Relaxed structures: NaAgCdSeS

A uniaxial stress strained NaAgCdSeS along [1-100]. Positive strain is tensile. The atoms and the rest of the lattice relaxed, so that the only stress is the imposed one.

NaAgCdSeS (P3m1), relaxed in r2SCAN (VASP):
{"group": "P3m1", "cell": {"a": 4.303, "c": 14.266}, "sites": [["Ag", "1b", "1/3", "2/3", 0.1705], ["Ag", "1b", "1/3", "2/3", 0.6438], ["Cd", "1c", "2/3", "1/3", 0.3025], ["Cd", "1c", "2/3", "1/3", 0.7882], ["Na", "1a", 0, 0, 0.4975], ["Na", "1a", 0, 0, 0.9982], ["S", "1b", "1/3", "2/3", 0.3711], ["S", "1c", "2/3", "1/3", 0.6073], ["Se", "1b", "1/3", "2/3", 0.8643], ["Se", "1c", "2/3", "1/3", 0.1125]]}

NaAgCdSeS (P3m1), relaxed in PBEsol (VASP):
{"group": "P3m1", "cell": {"a": 4.252, "c": 14.235}, "sites": [["Ag", "1b", "1/3", "2/3", 0.1731], ["Ag", "1b", "1/3", "2/3", 0.6469], ["Cd", "1c", "2/3", "1/3", 0.3019], ["Cd", "1c", "2/3", "1/3", 0.7866], ["Na", "1a", 0, 0, 0.4968], ["Na", "1a", 0, 0, 0.9975], ["S", "1b", "1/3", "2/3", 0.3699], ["S", "1c", "2/3", "1/3", 0.607], ["Se", "1b", "1/3", "2/3", 0.8635], ["Se", "1c", "2/3", "1/3", 0.1127]]}

NaAgCdSeS (P3m1), relaxed in vdW-DF2 (VASP):
{"group": "P3m1", "cell": {"a": 4.496, "c": 14.755}, "sites": [["Ag", "1b", "1/3", "2/3", 0.1512], ["Ag", "1b", "1/3", "2/3", 0.6232], ["Cd", "1c", "2/3", "1/3", 0.3101], ["Cd", "1c", "2/3", "1/3", 0.7947], ["Na", "1a", 0, 0, 0.4956], ["Na", "1a", 0, 0, 0.9961], ["S", "1b", "1/3", "2/3", 0.3776], ["S", "1c", "2/3", "1/3", 0.6152], ["Se", "1b", "1/3", "2/3", 0.8715], ["Se", "1c", "2/3", "1/3", 0.1205]]}

NaAgCdSeS (P3m1), -1.5% uniaxial strain along [1-100], relaxed in r2SCAN (VASP):
{"group": "Cm", "cell": {"a": 7.34, "b": 4.333, "c": 14.314, "beta": 90.13}, "sites": [["Ag", "2a", 0.3266, 0, 0.8283], ["Ag", "2a", 0.3311, 0, 0.3551], ["Cd", "2a", 0.1681, 0.5, 0.6982], ["Cd", "2a", 0.1702, 0.5, 0.2125], ["Na", "2a", 0.001, 0, 0.0018], ["Na", "2a", 0.002, 0, 0.5026], ["S", "2a", 0.1692, 0.5, 0.393], ["S", "2a", 0.3328, 0, 0.629], ["Se", "2a", 0.1654, 0.5, 0.8879], ["Se", "2a", 0.3336, 0, 0.1357]]}

NaAgCdSeS (P3m1), -1.5% uniaxial strain along [1-100], relaxed in PBEsol (VASP):
{"group": "Cm", "cell": {"a": 7.253, "b": 4.282, "c": 14.286, "beta": 90.03}, "sites": [["Ag", "2a", 0.3265, 0, 0.826], ["Ag", "2a", 0.3312, 0, 0.3522], ["Cd", "2a", 0.1682, 0.5, 0.6986], ["Cd", "2a", 0.1708, 0.5, 0.214], ["Na", "2a", 0.0006, 0, 0.0027], ["Na", "2a", 0.0016, 0, 0.5034], ["S", "2a", 0.1689, 0.5, 0.3931], ["S", "2a", 0.3331, 0, 0.63], ["Se", "2a", 0.1648, 0.5, 0.8875], ["Se", "2a", 0.3343, 0, 0.1364]]}

NaAgCdSeS (P3m1), -1.5% uniaxial strain along [1-100], relaxed in vdW-DF2 (VASP):
{"group": "Cm", "cell": {"a": 7.669, "b": 4.532, "c": 14.795, "beta": 90.49}, "sites": [["Ag", "2a", 0.3238, 0, 0.8445], ["Ag", "2a", 0.335, 0, 0.3761], ["Cd", "2a", 0.1684, 0.5, 0.6911], ["Cd", "2a", 0.17, 0.5, 0.2058], ["Na", "2a", 0.0021, 0, 0.5046], ["Na", "2a", 0.4974, 0.5, 0.0037], ["S", "2a", 0.1737, 0.5, 0.3852], ["S", "2a", 0.333, 0, 0.6231], ["Se", "2a", 0.1637, 0.5, 0.8811], ["Se", "2a", 0.3329, 0, 0.1288]]}

NaAgCdSeS (P3m1), +1.5% uniaxial strain along [1-100], relaxed in r2SCAN (VASP):
{"group": "Cm", "cell": {"a": 7.564, "b": 4.273, "c": 14.223, "beta": 90.23}, "sites": [["Ag", "2a", 0.1602, 0.5, 0.8305], ["Ag", "2a", 0.165, 0.5, 0.3569], ["Cd", "2a", 0.3348, 0, 0.6969], ["Cd", "2a", 0.3369, 0, 0.2114], ["Na", "2a", 0.0004, 0, 0.0016], ["Na", "2a", 0.0011, 0, 0.5023], ["S", "2a", 0.1664, 0.5, 0.629], ["S", "2a", 0.3361, 0, 0.3925], ["Se", "2a", 0.167, 0.5, 0.1358], ["Se", "2a", 0.3321, 0, 0.8871]]}

NaAgCdSeS (P3m1), +1.5% uniaxial strain along [1-100], relaxed in PBEsol (VASP):
{"group": "Cm", "cell": {"a": 7.475, "b": 4.221, "c": 14.188, "beta": 90.15}, "sites": [["Ag", "2a", 0.1595, 0.5, 0.8279], ["Ag", "2a", 0.1649, 0.5, 0.3537], ["Cd", "2a", 0.3349, 0, 0.6976], ["Cd", "2a", 0.3373, 0, 0.2129], ["Na", "2a", 0.0005, 0, 0.0023], ["Na", "2a", 0.002, 0, 0.503], ["S", "2a", 0.1666, 0.5, 0.6303], ["S", "2a", 0.3358, 0, 0.3928], ["Se", "2a", 0.1675, 0.5, 0.1366], ["Se", "2a", 0.3311, 0, 0.887]]}

NaAgCdSeS (P3m1), +3% uniaxial strain along [1-100], relaxed in r2SCAN (VASP) (doubtful):
{"group": "Cm", "cell": {"a": 7.676, "b": 4.243, "c": 14.186, "beta": 90.54}, "sites": [["Ag", "2a", 0.153, 0.5, 0.8314], ["Ag", "2a", 0.1649, 0.5, 0.3577], ["Cd", "2a", 0.336, 0, 0.6963], ["Cd", "2a", 0.3392, 0, 0.2108], ["Na", "2a", 0.0001, 0, 0.0015], ["Na", "2a", 0.0046, 0, 0.5025], ["S", "2a", 0.1659, 0.5, 0.6292], ["S", "2a", 0.3403, 0, 0.3923], ["Se", "2a", 0.1659, 0.5, 0.1359], ["Se", "2a", 0.33, 0, 0.8866]]}

NaAgCdSeS (P3m1), +3% uniaxial strain along [1-100], relaxed in PBEsol (VASP):
{"group": "Cm", "cell": {"a": 7.585, "b": 4.194, "c": 14.143, "beta": 90.41}, "sites": [["Ag", "2a", 0.153, 0.5, 0.8289], ["Ag", "2a", 0.1637, 0.5, 0.3543], ["Cd", "2a", 0.3361, 0, 0.697], ["Cd", "2a", 0.3406, 0, 0.2123], ["Na", "2a", 0.0007, 0, 0.0021], ["Na", "2a", 0.0043, 0, 0.5028], ["S", "2a", 0.1661, 0.5, 0.6306], ["S", "2a", 0.3386, 0, 0.3926], ["Se", "2a", 0.1676, 0.5, 0.1368], ["Se", "2a", 0.3293, 0, 0.8867]]}

NaAgCdSeS (P3m1), +3% uniaxial strain along [1-100], other dimensions held, relaxed in r2SCAN (VASP):
{"group": "Cm", "cell": {"a": 7.676, "b": 4.302, "c": 14.266, "beta": 90.0}, "sites": [["Ag", "2a", 0.1588, 0.5, 0.8332], ["Ag", "2a", 0.1668, 0.5, 0.3592], ["Cd", "2a", 0.3336, 0, 0.6958], ["Cd", "2a", 0.3361, 0, 0.2105], ["Na", "2a", 0.0032, 0, 0.5019], ["Na", "2a", 0.4999, 0.5, 0.0001], ["S", "2a", 0.1651, 0.5, 0.6302], ["S", "2a", 0.339, 0, 0.3911], ["Se", "2a", 0.1659, 0.5, 0.137], ["Se", "2a", 0.3317, 0, 0.885]]}

NaAgCdSeS (P3m1), +3% uniaxial strain along [1-100], other dimensions held, relaxed in PBEsol (VASP):
{"group": "Cm", "cell": {"a": 7.585, "b": 4.252, "c": 14.235, "beta": 90.0}, "sites": [["Ag", "2a", 0.1587, 0.5, 0.8306], ["Ag", "2a", 0.1656, 0.5, 0.3559], ["Cd", "2a", 0.3338, 0, 0.6966], ["Cd", "2a", 0.3373, 0, 0.2118], ["Na", "2a", 0.001, 0, 0.0013], ["Na", "2a", 0.0026, 0, 0.5022], ["S", "2a", 0.165, 0.5, 0.6317], ["S", "2a", 0.3376, 0, 0.3911], ["Se", "2a", 0.1669, 0.5, 0.1379], ["Se", "2a", 0.3314, 0, 0.885]]}

NaAgCdSeS (P3m1), +3% uniaxial strain along [1-100], other dimensions held, relaxed in vdW-DF2 (VASP):
{"group": "Cm", "cell": {"a": 8.019, "b": 4.495, "c": 14.756, "beta": 90.0}, "sites": [["Ag", "2a", 0.1639, 0.5, 0.8773], ["Ag", "2a", 0.1673, 0.5, 0.3805], ["Cd", "2a", 0.3304, 0, 0.6817], ["Cd", "2a", 0.3356, 0, 0.2031], ["Na", "2a", 0.4978, 0.5, 0.5033], ["Na", "2a", 0.4978, 0.5, 0.0065], ["S", "2a", 0.1635, 0.5, 0.6168], ["S", "2a", 0.3401, 0, 0.3805], ["Se", "2a", 0.1665, 0.5, 0.1261], ["Se", "2a", 0.3371, 0, 0.8683]]}
